Relaxed structures: RbTiPBr2

Films of RbTiPBr2 with (11-20) faces were cut to different thicknesses. Each has the bulk's composition, and bare surfaces. Indices refer to the conventional cell of the ordered crystal (P-6m2). The in-plane lattice was held at the bulk's, and all atoms relaxed.

The (11-20) surface of RbTiPBr2 (P-6m2), 4.2 Å film, relaxed in PBEsol (VASP):
10
Lattice="9.5678 0 0 0 7.2353 0 0 0 15.0878" pbc="T T F"
Br 2.089 5.827 4.984
Br 7.479 5.827 4.984
Rb 4.784 0.449 5.306
Ti 0 6.167 6.272
P 0 1.023 7.108
P 0 4.641 7.98
Ti 0 2.55 8.815
Rb 4.784 4.067 9.782
Br 2.089 2.209 10.104
Br 7.479 2.209 10.104

The (11-20) surface of RbTiPBr2 (P-6m2), 6.3 Å film, relaxed in PBEsol (VASP):
15
Lattice="9.5678 0 0 0 7.2353 0 0 0 17.1757" pbc="T T F"
Br 2.174 6.329 5.559
Br 7.394 6.329 5.559
Rb 4.784 1.356 5.941
Ti 0 5.795 6.6
P 0 3.554 6.683
Br 2.747 2.09 8.588
Br 6.821 2.09 8.588
Ti 0 2.301 8.588
Rb 4.784 4.908 8.588
P 0 7.001 8.588
P 0 3.554 10.493
Ti 0 5.795 10.576
Rb 4.784 1.356 11.235
Br 2.174 6.329 11.617
Br 7.394 6.329 11.617

The (11-20) surface of RbTiPBr2 (P-6m2), 8.4 Å film, relaxed in PBEsol (VASP):
20
Lattice="9.5678 0 0 0 7.2353 0 0 0 19.2635" pbc="T T F"
Br 2.241 5.963 5.52
Br 7.327 5.963 5.52
Rb 4.784 0.944 6.517
Ti 0 5.934 6.606
P 0 0.402 8.03
P 0 4.21 8.021
Rb 4.784 4.691 8.046
Br 2.664 2.276 8.972
Br 6.904 2.276 8.972
Ti 0 2.31 9.51
Ti 0 5.927 9.753
Br 2.664 5.894 10.291
Br 6.904 5.894 10.291
P 0 0.593 11.243
Rb 4.784 1.073 11.218
P 0 4.02 11.233
Ti 0 2.316 12.658
Rb 4.784 4.562 12.746
Br 2.241 2.345 13.744
Br 7.327 2.345 13.744
